Relaxed structures from a DFT study of the Σ3 (771)/(113)[1-10] asymmetric tilt grain boundary in rock-salt TiN

They can include metastable forms and reference structures, such as a clean host or a free molecule. Learned potentials proposed many of the starting structures, and made any amorphous part.

One form of the boundary (61 N and 61 Ti atoms), relaxed in r2SCAN:
122
Lattice="2.9926 0 0 -1.4963 14.888 -0.0024 0 -7.5131 26.7404" pbc="T T T"
Ti 0 0 0
N 1.496 12.781 0.184
Ti 1.496 10.684 0.41
N 1.496 8.569 0.624
Ti 1.496 6.458 0.88
N 1.496 4.356 1.072
Ti 1.496 2.267 1.306
N 1.496 0.161 1.493
Ti 0 12.937 1.662
N 0 10.816 1.888
Ti 0 8.71 2.132
N 0 6.615 2.352
Ti 0 4.532 2.582
N 0 2.424 2.831
Ti 0 0.289 2.996
N 1.496 13.069 3.17
Ti 1.496 10.958 3.357
N 1.496 8.884 3.561
Ti 1.496 6.726 3.784
N 1.496 4.689 3.987
Ti 1.496 2.756 4.344
N 1.496 0.406 4.491
Ti 0 13.172 4.685
N 0 11.07 4.816
Ti 0 8.903 5.092
N 0 2.538 5.696
N 1.496 7.441 5.752
Ti 0 0.574 5.859
N 0 -1.602 6.084
Ti 1.496 11.128 6.342
Ti 0 6.093 6.465
N 1.496 4.814 7.05
N 0 9.733 7.04
Ti 0 3.373 7.514
Ti 1.496 -1.527 7.581
Ti 1.496 8.377 7.599
N 1.496 2.143 8.281
N 0 7.032 8.261
N 1.496 11.986 8.305
Ti 0 0.807 8.908
Ti 0 10.653 8.9
Ti 1.496 5.681 8.969
N 1.496 -0.593 9.488
N 1.496 9.31 9.546
N 0 4.349 9.551
Ti 0 -1.941 10.13
Ti 1.496 3.023 10.184
Ti 0 7.955 10.201
N 0 1.653 10.791
N 1.496 6.611 10.848
N 0 11.582 10.805
Ti 1.496 0.297 11.422
Ti 0 5.271 11.485
Ti 1.496 10.228 11.486
N 0 -1.06 12.068
N 1.496 3.916 12.114
N 0 8.868 12.101
Ti 1.496 -2.413 12.732
Ti 0 2.55 12.715
Ti 1.496 7.519 12.739
N 1.496 1.194 13.343
N 0 6.177 13.396
N -1.496 11.129 13.367
Ti 0 -0.148 14
Ti 1.496 4.82 14.024
Ti 0 9.783 14.007
N 1.496 -1.497 14.638
N 0 3.454 14.626
N 1.496 8.431 14.671
Ti 0 -2.857 15.254
Ti 1.496 2.1 15.254
Ti 0 7.073 15.318
N 1.496 -4.211 15.934
N 0 0.76 15.891
N 1.496 5.718 15.948
Ti 1.496 -0.584 16.538
Ti 0 4.348 16.555
Ti 1.496 9.311 16.609
N 0 -1.94 17.193
N 1.496 3.021 17.188
N 0 7.964 17.251
Ti 1.496 -3.282 17.839
Ti 0 1.69 17.77
Ti 1.496 6.564 17.831
N 0 -4.615 18.434
N 1.496 0.339 18.479
N 0 5.228 18.458
Ti 0 -1.007 19.14
Ti 1.496 3.998 19.225
Ti 0 8.898 19.158
N 1.496 -2.362 19.7
N 0 2.556 19.69
Ti 1.496 1.277 20.274
Ti 0 -3.757 20.397
N 1.496 8.973 20.655
Ti 1.496 6.797 20.881
N 0 -0.071 20.987
N 1.496 4.833 21.043
Ti 1.496 -1.532 21.647
N 1.496 -3.699 21.923
Ti 1.496 -5.801 22.054
N 0 6.965 22.248
Ti 0 4.615 22.395
N 0 2.682 22.752
Ti 0 0.645 22.956
N 0 -1.513 23.179
Ti 0 -3.587 23.382
N 0 -5.698 23.569
Ti 1.496 7.082 23.744
N 1.496 4.946 23.909
Ti 1.496 2.839 24.157
N 1.496 0.756 24.387
Ti 1.496 -1.339 24.607
N 1.496 -3.445 24.852
Ti 1.496 -5.566 25.077
N 0 7.209 25.246
Ti 0 5.104 25.434
N 0 3.014 25.667
Ti 0 0.913 25.86
N 0 -1.199 26.115
Ti 0 -3.313 26.33
N 0 -5.41 26.555

One form of the boundary (62 N and 62 Ti atoms), relaxed in r2SCAN:
124
Lattice="2.9926 0 0 -1.4963 14.888 0.0019 0 -1.8167 27.2541" pbc="T T T"
Ti 0 0 0
N 1.496 12.774 0.217
Ti 1.496 10.66 0.421
N 1.496 8.567 0.617
Ti 1.496 6.491 0.887
N 1.496 4.374 1.068
Ti 1.496 2.262 1.277
N 1.496 0.138 1.487
Ti 0 12.917 1.708
N 0 10.823 1.929
Ti 0 8.742 2.176
N 0 6.634 2.36
Ti 0 4.511 2.553
N 0 2.394 2.763
Ti 0 0.276 2.965
N 1.496 13.086 3.151
Ti 1.496 10.926 3.379
N 1.496 8.886 3.527
Ti 1.496 6.884 3.829
N 1.496 4.639 4.043
Ti 1.496 2.514 4.238
N 1.496 0.403 4.417
Ti 0 13.109 4.69
N 0 6.842 5.327
N 1.496 11.64 5.346
Ti 0 4.771 5.56
N 0 2.644 5.683
Ti 0 0.484 5.951
Ti 0 10.291 6.106
Ti 1.496 7.133 6.643
N 0 13.95 6.64
N 1.496 9.094 6.671
N 1.496 4.908 6.958
Ti 1.496 2.717 7.208
Ti 1.496 12.591 7.196
N 0 1.322 7.912
N 0 11.233 7.875
Ti 1.496 -0.033 8.513
Ti 0 4.962 8.454
Ti 1.496 9.82 8.591
N 1.496 13.51 9.148
N 1.496 3.579 9.175
N 0 8.589 9.24
Ti 0 2.241 9.777
Ti 1.496 7.275 9.836
Ti 0 12.154 9.796
N 1.496 0.887 10.413
N 0 5.87 10.389
N 1.496 10.824 10.467
Ti 1.496 4.528 11.018
Ti 0 -0.46 11.088
Ti 0 9.489 11.129
N 0 3.163 11.683
N 1.496 8.113 11.73
N 0 13.066 11.708
Ti 1.496 1.789 12.33
Ti 0 6.75 12.34
Ti 1.496 11.73 12.38
N 0 0.441 12.98
N 1.496 5.409 12.972
N 0 10.381 13.034
Ti 1.496 -0.907 13.627
Ti 0 4.059 13.598
Ti 1.496 9.016 13.656
N 1.496 2.694 14.221
N 0 7.666 14.282
N 1.496 12.634 14.274
Ti 0 1.345 14.874
Ti 1.496 6.325 14.914
Ti 0 11.285 14.924
N 1.496 0.009 15.546
N 0 4.962 15.525
N 1.496 9.912 15.571
Ti 1.496 3.586 16.125
Ti 0 8.547 16.237
Ti 1.496 13.535 16.166
N 0 2.251 16.787
N 0 12.188 16.841
N 1.496 7.205 16.866
Ti 0 5.8 17.418
Ti 1.496 0.921 17.459
Ti 1.496 10.834 17.477
N 1.496 4.486 18.014
N 0 -0.435 18.106
N 0 9.496 18.079
Ti 0 3.255 18.663
Ti 0 13.108 18.742
Ti 1.496 8.113 18.8
N 1.496 11.753 19.343
N 1.496 1.842 19.379
Ti 0 10.358 20.046
Ti 0 0.484 20.059
N 0 8.167 20.297
N 1.496 -0.875 20.614
N 0 3.981 20.584
Ti 0 5.942 20.611
Ti 1.496 2.784 21.149
Ti 1.496 12.591 21.304
N 1.496 10.431 21.571
Ti 1.496 8.304 21.695
N 0 1.435 21.908
N 1.496 6.233 21.927
Ti 1.496 -0.034 22.565
N 0 12.672 22.837
Ti 0 10.56 23.016
N 0 8.436 23.211
Ti 0 6.191 23.426
N 0 4.189 23.727
Ti 0 2.149 23.875
N 0 -0.011 24.103
Ti 1.496 12.799 24.289
N 1.496 10.681 24.491
Ti 1.496 8.564 24.702
N 1.496 6.441 24.894
Ti 1.496 4.333 25.079
N 1.496 2.252 25.326
Ti 1.496 0.157 25.546
N 0 12.937 25.767
Ti 0 10.813 25.978
N 0 8.701 26.186
Ti 0 6.584 26.367
N 0 4.508 26.638
Ti 0 2.414 26.833
N 0 0.301 27.037

One form of the boundary (63 N and 63 Ti atoms), relaxed in r2SCAN:
126
Lattice="2.9926 0 0 -1.4963 14.888 -0.0035 -1.4963 -1.1566 27.5799" pbc="T T T"
N 0 0 0
Ti 1.496 12.784 0.2
N 1.496 10.673 0.409
Ti 1.496 8.567 0.623
N 1.496 6.468 0.861
Ti 1.496 4.366 1.095
N 1.496 2.259 1.292
Ti 1.496 0.151 1.461
N 0 12.929 1.682
Ti 0 10.816 1.906
N 0 8.717 2.107
Ti 0 6.623 2.358
N 0 4.527 2.572
Ti 0 2.413 2.792
N 0 0.293 2.973
Ti -1.496 13.07 3.176
N 1.496 10.97 3.39
Ti 1.496 8.893 3.632
N 1.496 6.792 3.867
Ti 1.496 4.678 4.078
N 1.496 2.548 4.301
Ti 1.496 0.439 4.497
N 0 13.232 4.616
Ti 0 11.065 4.831
N 0 9.04 5.028
Ti 0 7.067 5.334
N 0 4.759 5.468
Ti 0 2.724 5.689
N 0 0.524 5.894
Ti -1.496 13.212 6.131
N 1.496 6.787 6.799
N 0 11.773 6.801
Ti 1.496 0.55 7.386
Ti 0 5.375 7.442
Ti 1.496 10.425 7.509
N 1.496 4.131 8.068
N 0 9.133 8.086
N -1.496 14.048 8.089
Ti 1.496 7.763 8.56
Ti 0 12.709 8.645
Ti 0 2.838 8.741
N 1.496 1.442 9.302
N 0 6.406 9.301
N -1.496 11.353 9.307
Ti 0 0.098 9.936
Ti 1.496 5.066 9.982
Ti 0 9.998 10.024
N 0 3.699 10.602
N 1.496 8.65 10.592
N 0 13.627 10.591
Ti 1.496 2.338 11.23
Ti 0 7.322 11.223
Ti -1.496 12.272 11.244
N 0 0.988 11.869
N 1.496 5.968 11.882
N 0 10.923 11.896
Ti 1.496 -0.357 12.529
Ti 0 4.609 12.506
Ti -1.496 9.571 12.52
N 1.496 3.247 13.144
N -1.496 13.174 13.144
N 0 8.215 13.154
Ti 0 1.895 13.798
Ti -1.496 6.862 13.79
Ti 0 11.83 13.781
N 1.496 0.551 14.436
N 0 5.51 14.426
N -1.496 10.478 14.436
Ti 1.496 4.154 15.06
Ti 0 9.116 15.073
Ti -1.496 14.082 15.05
N 0 2.802 15.684
N -1.496 7.757 15.698
N 0 12.737 15.711
Ti 1.496 1.453 16.336
Ti 0 6.403 16.356
Ti -1.496 11.387 16.35
N 0 0.098 16.989
N -1.496 5.075 16.988
N 0 10.026 16.978
Ti 0 3.727 17.556
Ti -1.496 8.659 17.597
Ti 0 13.627 17.644
N 1.496 2.372 18.272
N 0 7.319 18.278
N -1.496 12.283 18.278
Ti 0 10.887 18.838
Ti 0 1.016 18.935
Ti -1.496 5.962 19.02
N 1.496 -0.323 19.49
N 0 4.592 19.494
N -1.496 9.594 19.512
Ti -1.496 3.3 20.071
Ti 0 8.35 20.138
Ti -1.496 13.175 20.193
N 0 1.951 20.779
N -1.496 6.938 20.781
Ti 1.496 0.513 21.448
N 0 13.201 21.685
Ti 0 11.001 21.891
N 0 8.966 22.111
Ti 0 6.658 22.246
N 0 4.685 22.552
Ti 0 2.66 22.749
N 0 0.493 22.964
Ti -1.496 13.286 23.082
N -1.496 11.177 23.279
Ti -1.496 9.047 23.501
N -1.496 6.933 23.713
Ti -1.496 4.832 23.947
N -1.496 2.754 24.189
Ti 1.496 0.655 24.404
N 0 13.432 24.607
Ti 0 11.312 24.788
N 0 9.198 25.007
Ti 0 7.102 25.222
N 0 5.008 25.473
Ti 0 2.909 25.674
N 0 0.796 25.898
Ti -1.496 13.574 26.119
N -1.496 11.466 26.288
Ti -1.496 9.359 26.485
N -1.496 7.257 26.719
Ti -1.496 5.158 26.956
N -1.496 3.052 27.171
Ti -1.496 0.941 27.38

One form of the boundary (124 N and 124 Ti atoms), relaxed in r2SCAN:
248
Lattice="5.9852 0 -0.0005 1.4963 14.888 0.001 1.4976 -6.9852 27.1711" pbc="T T T"
N 0 0 0
N 2.993 0 0
Ti 1.496 12.786 0.216
Ti 4.489 12.782 0.212
N 1.496 10.682 0.433
N 4.489 10.68 0.43
Ti 1.497 8.573 0.638
Ti 4.489 8.582 0.643
N 1.497 6.465 0.847
N 4.488 6.467 0.846
Ti 1.494 4.358 1.05
Ti 4.493 4.358 1.052
N 1.496 2.257 1.283
N 4.489 2.255 1.283
Ti 1.497 0.142 1.504
Ti 4.489 0.14 1.506
N 2.992 12.933 1.695
N 5.986 12.934 1.695
Ti 2.982 10.835 1.918
Ti 5.996 10.838 1.919
N 2.992 8.723 2.13
N 5.986 8.722 2.13
Ti 2.992 6.614 2.338
Ti 5.986 6.608 2.338
N 2.993 4.506 2.528
N 5.985 4.508 2.531
Ti 2.993 2.417 2.799
Ti 5.986 2.424 2.792
N 2.993 0.318 2.968
N 5.986 0.305 2.98
Ti 4.489 13.103 3.185
Ti 7.481 13.068 3.201
N 1.496 10.983 3.447
N 4.489 10.976 3.436
Ti 1.497 8.887 3.636
Ti 4.489 8.859 3.644
N 1.497 6.761 3.818
N 4.488 6.757 3.815
Ti 1.495 4.665 4.034
Ti 4.489 4.665 4.035
N 1.493 2.559 4.316
N 4.492 2.56 4.316
Ti 1.514 0.432 4.425
Ti 4.471 0.432 4.426
N 2.993 13.215 4.609
N 5.985 13.214 4.609
Ti 3.074 11.172 4.885
Ti 5.903 11.172 4.886
N 2.986 9.013 5.064
N 5.992 9.014 5.064
Ti 2.998 6.828 5.249
Ti 5.98 6.832 5.247
N 2.992 4.829 5.468
N 5.986 4.831 5.472
Ti 2.993 2.904 5.758
Ti 5.985 2.916 5.765
N 2.993 0.339 5.954
N 5.985 0.335 5.992
N 4.488 11.203 6.359
Ti 1.424 -1.03 6.588
Ti 4.561 -1.03 6.588
Ti 1.496 8.888 6.559
Ti 4.489 8.987 6.562
N 1.499 2.532 7.215
N 4.486 2.532 7.215
N 3.001 7.512 7.233
N 5.976 7.513 7.235
N 7.481 12.52 7.201
Ti 2.993 1.176 7.853
Ti 5.985 1.192 7.889
Ti 1.495 6.175 7.935
Ti 4.49 6.181 7.939
Ti 2.996 11.179 7.865
Ti 5.98 11.179 7.865
N 7.481 9.84 8.442
N 1.495 -0.142 8.495
N 4.49 -0.142 8.495
N 2.992 4.885 8.521
N 5.985 4.882 8.515
N 4.488 9.78 8.538
Ti 1.498 3.529 9.021
Ti 4.487 3.53 9.022
Ti 5.985 -1.468 9.136
Ti 2.988 8.47 9.068
Ti 5.989 8.474 9.068
Ti 2.992 -1.415 9.215
N 2.993 2.151 9.731
N 5.984 2.164 9.745
N 4.489 7.098 9.729
N 7.482 7.095 9.732
N 2.998 12.061 9.75
N 5.98 12.061 9.75
Ti 1.495 0.792 10.379
Ti 4.49 0.791 10.379
Ti 4.489 10.713 10.398
Ti 7.482 10.714 10.393
Ti 2.99 5.747 10.464
Ti 5.988 5.742 10.459
N 5.985 -0.557 11.047
N 1.496 4.393 11.023
N 4.489 4.393 11.021
N 2.989 9.358 11.029
N 5.988 9.357 11.026
N 2.993 -0.551 11.056
Ti 2.991 3.061 11.645
Ti 5.986 3.058 11.642
Ti 1.494 -1.92 11.676
Ti 4.491 -1.923 11.676
Ti 4.49 8.008 11.669
Ti 7.48 8.004 11.675
N 1.496 1.703 12.301
N 4.489 1.704 12.3
N 2.992 6.663 12.329
N 5.985 6.666 12.334
N 4.488 11.615 12.309
N 7.481 11.613 12.306
Ti 2.992 0.35 12.945
Ti 4.489 5.31 12.941
Ti 7.481 5.307 12.945
Ti 5.985 0.354 12.958
Ti 2.995 10.274 12.957
Ti 5.982 10.271 12.958
N 1.495 -1.006 13.59
N 4.489 -1.005 13.591
N 2.993 3.954 13.588
N 5.984 3.951 13.584
N 4.487 8.91 13.581
N 7.481 8.911 13.582
Ti 2.995 -2.367 14.214
Ti 5.982 -2.369 14.215
Ti 1.496 2.598 14.227
Ti 4.488 2.595 14.23
Ti 2.992 7.551 14.214
Ti 5.985 7.555 14.227
N 2.992 1.239 14.838
N 5.985 1.242 14.843
N 1.495 -3.709 14.866
N 4.489 -3.71 14.862
N 4.488 6.201 14.872
N 7.481 6.202 14.871
Ti 1.497 -0.099 15.496
Ti 4.487 -0.103 15.503
Ti 2.99 4.847 15.529
Ti 5.986 4.844 15.526
Ti 4.486 9.827 15.496
Ti 7.483 9.825 15.495
N 2.989 -1.452 16.145
N 5.988 -1.453 16.143
N 7.481 3.512 16.148
N 2.992 8.462 16.125
N 5.984 8.456 16.116
N 4.488 3.512 16.151
Ti 2.989 2.163 16.713
Ti 5.987 2.158 16.708
Ti 1.495 -2.809 16.779
Ti 4.488 -2.808 16.774
Ti 4.487 7.114 16.792
Ti 7.482 7.113 16.792
N 2.997 -4.156 17.422
N 5.979 -4.156 17.422
N 1.495 0.81 17.44
N 4.488 0.807 17.442
N 2.992 5.741 17.427
N 5.984 5.754 17.44
Ti 5.985 9.32 17.957
Ti 2.992 9.373 18.036
Ti 2.987 -0.569 18.103
Ti 5.989 -0.565 18.104
Ti 4.49 4.375 18.149
Ti 7.479 4.376 18.151
N 4.489 -1.875 18.634
N 1.495 -1.935 18.73
N 2.992 3.023 18.657
N 5.985 3.02 18.65
N 4.487 8.047 18.677
N 7.482 8.047 18.677
Ti 4.487 1.724 19.232
Ti 7.482 1.73 19.237
Ti 2.997 -3.274 19.306
Ti 5.98 -3.274 19.307
Ti 2.992 6.713 19.283
Ti 5.984 6.729 19.319
N 3.001 0.392 19.937
N 5.976 0.393 19.939
N 1.496 -4.615 19.97
N 4.491 5.373 19.957
N 7.478 5.373 19.957
Ti 4.488 -1.082 20.61
Ti 7.48 -0.983 20.613
Ti 4.416 8.935 20.584
Ti 7.553 8.935 20.584
N 4.489 -3.298 20.813
N 2.992 7.57 21.18
N 5.984 7.566 21.218
Ti 2.992 4.989 21.406
Ti 5.984 5.001 21.413
N 2.991 3.074 21.7
N 5.985 3.076 21.703
Ti 2.997 1.073 21.925
Ti 5.979 1.077 21.923
N 2.985 -1.109 22.108
N 5.991 -1.108 22.108
Ti 3.074 -3.267 22.286
Ti 5.903 -3.267 22.287
N 2.992 -5.31 22.563
N 5.984 -5.31 22.563
Ti 4.506 7.473 22.746
Ti 7.463 7.473 22.746
N 4.485 5.345 22.856
N 7.484 5.345 22.856
Ti 4.487 3.24 23.137
Ti 7.482 3.24 23.138
N 4.489 1.148 23.356
N 7.48 1.143 23.354
Ti 4.488 -0.955 23.528
Ti 7.48 -0.982 23.536
N 4.488 -3.071 23.736
N 7.481 -3.078 23.725
Ti 1.496 -5.163 23.971
Ti 4.488 -5.198 23.987
N 2.991 7.6 24.192
N 5.984 7.587 24.204
Ti 2.991 5.481 24.379
Ti 5.984 5.488 24.373
N 2.991 3.397 24.641
N 5.984 3.399 24.644
Ti 2.991 1.297 24.834
Ti 5.985 1.291 24.834
N 2.991 -0.817 25.042
N 5.985 -0.818 25.041
Ti 2.981 -2.933 25.253
Ti 5.995 -2.93 25.254
N 2.991 -5.029 25.477
N 5.985 -5.028 25.477
Ti 4.488 7.765 25.665
Ti 7.479 7.763 25.667
N 4.488 5.65 25.889
N 7.481 5.648 25.889
Ti 4.484 3.546 26.12
Ti 7.483 3.547 26.122
N 4.489 1.438 26.326
N 7.48 1.44 26.324
Ti 4.488 -0.677 26.529
Ti 7.48 -0.668 26.533
N 4.488 -2.775 26.742
N 7.481 -2.777 26.739
Ti 4.488 -4.877 26.959
Ti 7.481 -4.881 26.955

The cleaved cell (11 N and 11 Ti atoms, net moment 1 μB), relaxed in r2SCAN:
22
Lattice="2.9926 0 0 -1.4963 4.9627 0 0 0 27.0366" pbc="T T F"
N -0.003 3.414 7.011
Ti 1.493 2.348 7.55
N -0.003 0.903 8.13
Ti -0.003 4.556 8.558
N 1.493 3.179 9.343
Ti -0.003 1.8 10.078
N 1.493 0.449 10.62
Ti 1.493 4.089 11.257
N -0.003 2.729 11.922
Ti 1.493 1.373 12.552
N -0.003 0.017 13.196
Ti -0.003 3.603 13.795
N 1.493 2.272 14.474
Ti -0.003 0.923 15.118
N -0.003 4.519 15.718
Ti 1.493 3.202 16.402
N -0.003 1.815 17.016
Ti 1.493 0.427 17.631
N 1.493 4.052 18.323
Ti -0.003 2.609 18.875
N 1.493 1.363 19.629
Ti -0.003 0.102 20.025
